Relaxed structures: Pmc21 ScAlN2(010) [wurtzite (10-10)] on Fm-3m CdF2(111)

4 cells of ScAlN2(010) on 5 of CdF2(111), with [100] along [1-21]; the film is strained by −0.9% and −3.6% in the plane and +2.4% along its normal. The learned potential PET-MAD placed the film on the substrate, for up to three pairs of terminations. DFT then relaxed up to 6 Å on each side of the interface, with the rest of the substrate held and the rest of the film rigid, and the same atoms of each slab alone.

The interface (32 Al, 30 Cd, 60 F, 64 N and 32 Sc atoms), relaxed in r2SCAN+rVV10:
218
Lattice="0 6.5872 0 -9.5078 -3.2936 0 0 0 56" pbc="T T F"
F -9.506 -3.29 7.387
F -7.605 0.004 7.387
F -3.802 0.004 7.387
F -5.703 3.297 7.387
F -1.9 3.297 7.387
Cd -7.603 -2.194 8.165
Cd -9.504 1.1 8.165
Cd -5.701 1.1 8.165
Cd -1.898 1.1 8.165
Cd -3.8 4.394 8.165
F -9.506 -1.096 8.961
F -5.703 -1.096 8.961
F -7.604 2.197 8.961
F -3.801 2.197 8.961
F -1.899 5.491 8.961
F -7.605 -2.195 10.504
F -9.507 1.099 10.504
F -5.704 1.099 10.504
F -1.9 1.099 10.504
F -3.802 4.393 10.504
Cd -5.704 -1.098 11.267
Cd -7.606 2.196 11.267
Cd -3.803 2.196 11.267
Cd 0.001 2.196 11.267
Cd -1.901 5.489 11.267
F -7.607 0 12.05
F -3.803 0 12.05
F 0 0 12.05
F -5.705 3.293 12.05
F -1.902 3.293 12.05
F -5.705 -1.098 13.589
F -7.606 2.196 13.589
F -3.803 2.196 13.589
F 0 2.196 13.589
F -1.902 5.489 13.589
Cd -7.606 0 14.365
Cd -3.803 0 14.365
Cd 0 0 14.365
Cd -5.705 3.294 14.365
Cd -1.902 3.294 14.365
F -7.606 -2.196 15.141
F -5.705 1.098 15.141
F -1.902 1.098 15.141
F -3.803 4.391 15.141
F 0 4.391 15.141
F -7.606 0 16.694
F -3.803 0 16.694
F 0 0 16.694
F -5.705 3.294 16.694
F -1.902 3.294 16.694
Cd -7.606 -2.196 17.47
Cd -5.705 1.098 17.47
Cd -1.902 1.098 17.47
Cd -3.803 4.391 17.47
Cd 0 4.391 17.47
F -5.705 -1.098 18.246
F -7.606 2.196 18.246
F -3.803 2.196 18.246
F 0 2.196 18.246
F -1.902 5.489 18.246
F -7.6 -2.279 19.826
F -5.594 1.083 19.82
F -1.839 1.078 19.785
F -3.867 4.444 19.809
F -0.01 4.425 19.79
Cd -7.568 2.132 20.506
Cd -1.928 5.454 20.547
Cd -3.717 2.162 20.563
Cd -5.682 -1.067 20.67
Cd -9.504 -1.045 20.672
F -7.581 -0.033 21.154
F -5.653 3.25 21.313
F -1.959 3.312 21.256
F -0.021 6.571 21.325
F -3.602 0.04 21.496
F -5.501 -0.724 23.026
F -7.45 1.67 23.016
F -3.672 2.207 23.047
F -0.13 2.813 23.026
F -1.871 5.322 23.101
F -7.605 -2.293 23.16
Cd -9.272 2.895 23.419
Cd -5.793 3.086 23.462
Cd -3.484 -0.005 23.951
Cd -7.537 -0.304 24.153
Cd -2.072 3.273 24.172
F -0.412 1.079 24.922
F -5.219 1.273 24.897
F -4.751 4.335 24.918
F -0.104 4.598 24.956
N -2.663 -0.387 26.328
N -7.361 -0.419 26.421
N -2.476 2.908 26.383
Sc -5.152 -0.417 26.466
N -7.318 2.885 26.505
Sc -5.237 2.872 26.467
Sc -0.285 2.864 26.486
Sc -0.405 6.174 26.474
Al -7.629 -2.093 27.438
Al -7.641 1.265 27.432
Al -2.887 1.257 27.362
Al -2.908 4.531 27.365
N -4.775 1.228 27.599
N -0.019 1.223 27.628
N -4.797 4.53 27.607
N -0.027 4.521 27.627
N -7.149 1.228 29.241
N -2.412 1.242 29.195
N -2.421 4.537 29.194
N -7.156 -2.05 29.252
Al -5.261 1.234 29.385
Al -0.525 1.236 29.394
Al -5.266 4.532 29.393
Al -0.532 4.528 29.39
N -4.941 -0.409 30.343
N -4.945 2.882 30.34
N -0.212 2.884 30.344
N -0.207 6.175 30.343
Sc -7.54 -0.409 30.383
Sc -2.781 -0.406 30.361
Sc -7.535 2.88 30.377
Sc -2.78 2.887 30.36
N -7.331 -0.419 32.527
Sc -5.161 -0.421 32.474
N -2.578 -0.419 32.527
N -7.331 2.875 32.527
Sc -5.161 2.872 32.474
N -2.578 2.875 32.527
Sc -0.407 2.872 32.474
Sc -0.407 6.166 32.474
Al -7.649 -2.07 33.494
Al -7.649 1.224 33.494
Al -2.895 1.224 33.494
Al -2.895 4.517 33.494
N -4.782 1.224 33.615
N -0.028 1.224 33.615
N -4.782 4.518 33.615
N -0.028 4.518 33.615
N -7.16 -2.067 35.289
N -7.16 1.227 35.289
N -2.406 1.227 35.289
N -2.406 4.52 35.289
Al -5.271 1.224 35.411
Al -0.517 1.224 35.411
Al -5.271 4.518 35.411
Al -0.517 4.518 35.411
Sc -7.536 -0.42 36.432
N -4.956 -0.417 36.379
Sc -2.782 -0.42 36.432
Sc -7.536 2.873 36.432
N -4.956 2.877 36.379
Sc -2.782 2.873 36.432
N -0.202 2.877 36.379
N -0.202 6.171 36.379
Sc -5.161 -0.421 38.531
Sc -5.161 2.872 38.531
Sc -0.407 2.872 38.531
Sc -0.407 6.166 38.531
N -7.331 -0.419 38.584
N -2.578 -0.419 38.584
N -7.331 2.875 38.584
N -2.578 2.875 38.584
Al -7.649 -2.07 39.551
Al -7.649 1.224 39.551
Al -2.895 1.224 39.551
Al -2.895 4.517 39.551
N -4.782 1.224 39.672
N -0.028 1.224 39.672
N -4.782 4.518 39.672
N -0.028 4.518 39.672
N -7.16 -2.067 41.346
N -7.16 1.227 41.346
N -2.406 1.227 41.346
N -2.406 4.52 41.346
Al -5.271 1.224 41.468
Al -0.517 1.224 41.468
Al -5.271 4.518 41.468
Al -0.517 4.518 41.468
N -4.956 -0.417 42.436
N -4.956 2.877 42.436
N -0.202 2.877 42.436
N -0.202 6.171 42.436
Sc -7.536 -0.42 42.489
Sc -2.782 -0.42 42.489
Sc -7.536 2.873 42.489
Sc -2.782 2.873 42.489
N -7.335 -0.418 44.629
Sc -5.157 -0.418 44.581
N -2.581 -0.418 44.629
N -7.335 2.876 44.629
Sc -5.157 2.875 44.581
N -2.581 2.876 44.629
Sc -0.403 2.875 44.581
Sc -0.403 6.169 44.581
Al -7.654 -2.064 45.58
Al -7.654 1.229 45.58
Al -2.9 1.229 45.58
Al -2.9 4.523 45.58
N -4.786 1.228 45.706
N -0.032 1.228 45.706
N -4.786 4.521 45.706
N -0.032 4.521 45.706
N -7.156 -2.067 47.387
N -7.156 1.226 47.387
N -2.402 1.226 47.387
N -2.402 4.52 47.387
Al -5.223 1.226 47.544
Al -0.47 1.226 47.544
Al -5.223 4.52 47.544
Al -0.47 4.52 47.544
N -4.895 -0.421 48.44
N -4.895 2.872 48.44
N -0.141 2.872 48.44
N -0.141 6.166 48.44
Sc -7.547 -0.421 48.465
Sc -2.793 -0.421 48.465
Sc -7.547 2.873 48.465
Sc -2.793 2.873 48.465

The strained slab of Pmc21 ScAlN2(010) [wurtzite (10-10)] alone (32 Al, 64 N and 32 Sc atoms), relaxed in r2SCAN+rVV10:
128
Lattice="0 6.5872 0 -9.5078 -3.2936 0 0 0 35.84" pbc="T T F"
Sc -5.115 -0.433 6.936
Sc -5.116 2.861 6.936
Sc -0.361 2.861 6.936
Sc -0.362 6.155 6.936
N -7.196 -0.433 6.969
N -2.442 -0.433 6.969
N -7.196 2.861 6.968
N -2.441 2.861 6.968
Al -7.542 -2.08 7.858
Al -7.542 1.214 7.858
Al -2.788 1.214 7.858
Al -2.788 4.508 7.858
N -9.469 -2.079 8.011
N -9.469 1.214 8.011
N -4.715 1.214 8.011
N -4.715 4.508 8.011
N -7.096 -2.079 9.69
N -7.096 1.215 9.69
N -2.342 1.215 9.69
N -2.342 4.508 9.69
Al -5.213 1.214 9.821
Al -0.459 1.214 9.821
Al -5.213 4.508 9.821
Al -0.459 4.508 9.821
Sc -7.473 -0.433 10.816
N -4.886 -0.432 10.768
Sc -2.719 -0.433 10.816
Sc -7.473 2.861 10.816
N -4.886 2.861 10.768
Sc -2.719 2.861 10.816
N -0.132 2.861 10.768
N -0.132 6.155 10.768
Sc -5.095 -0.442 12.913
Sc -5.095 2.852 12.913
Sc -0.341 2.852 12.913
Sc -0.341 6.145 12.913
N -7.266 -0.44 12.966
N -2.512 -0.44 12.966
N -7.266 2.854 12.966
N -2.512 2.854 12.966
Al -7.583 -2.091 13.933
Al -7.583 1.203 13.933
Al -2.829 1.203 13.933
Al -2.829 4.497 13.933
N -9.47 -2.09 14.054
N -9.47 1.204 14.054
N -4.716 1.204 14.054
N -4.716 4.497 14.054
N -7.094 -2.088 15.729
N -7.094 1.206 15.729
N -2.34 1.206 15.729
N -2.34 4.5 15.729
Al -5.205 1.204 15.85
Al -0.452 1.204 15.85
Al -5.205 4.497 15.85
Al -0.452 4.497 15.85
N -4.89 -0.437 16.818
N -4.89 2.856 16.818
N -0.136 2.856 16.818
N -0.136 6.15 16.818
Sc -7.47 -0.441 16.871
Sc -2.716 -0.441 16.871
Sc -7.47 2.853 16.871
Sc -2.716 2.853 16.871
N -7.266 -0.44 19.023
Sc -5.095 -0.442 18.97
N -2.512 -0.44 19.023
N -7.266 2.854 19.023
Sc -5.095 2.852 18.97
N -2.512 2.854 19.023
Sc -0.341 2.852 18.97
Sc -0.341 6.145 18.97
Al -7.583 -2.091 19.991
Al -7.583 1.203 19.991
Al -2.829 1.203 19.991
Al -2.829 4.497 19.991
N -9.47 -2.09 20.111
N -9.47 1.204 20.111
N -4.716 1.204 20.111
N -4.716 4.497 20.111
N -7.094 -2.088 21.785
N -7.094 1.206 21.785
N -2.34 1.206 21.785
N -2.34 4.5 21.785
Al -5.205 1.204 21.907
Al -0.452 1.204 21.907
Al -5.205 4.497 21.907
Al -0.452 4.497 21.907
Sc -7.47 -0.441 22.928
N -4.89 -0.437 22.875
Sc -2.716 -0.441 22.928
Sc -7.47 2.853 22.928
N -4.89 2.856 22.875
Sc -2.716 2.853 22.928
N -0.136 2.856 22.875
N -0.136 6.15 22.875
Sc -5.091 -0.439 25.02
Sc -5.091 2.855 25.02
Sc -0.337 2.855 25.02
Sc -0.337 6.148 25.02
N -7.269 -0.438 25.068
N -2.515 -0.438 25.068
N -7.269 2.855 25.068
N -2.515 2.855 25.068
Al -7.588 -2.085 26.019
Al -7.588 1.209 26.019
Al -2.834 1.209 26.019
Al -2.834 4.502 26.019
N -9.474 -2.087 26.145
N -9.474 1.207 26.145
N -4.72 1.207 26.145
N -4.72 4.501 26.145
N -7.09 -2.088 27.826
N -7.09 1.205 27.826
N -2.336 1.206 27.826
N -2.336 4.499 27.826
Al -5.157 1.205 27.983
Al -0.404 1.205 27.983
Al -5.157 4.499 27.983
Al -0.404 4.499 27.983
Sc -7.481 -0.441 28.904
N -4.829 -0.442 28.879
Sc -2.727 -0.441 28.904
Sc -7.481 2.852 28.904
N -4.829 2.852 28.879
Sc -2.727 2.852 28.904
N -0.075 2.852 28.879
N -0.075 6.145 28.879
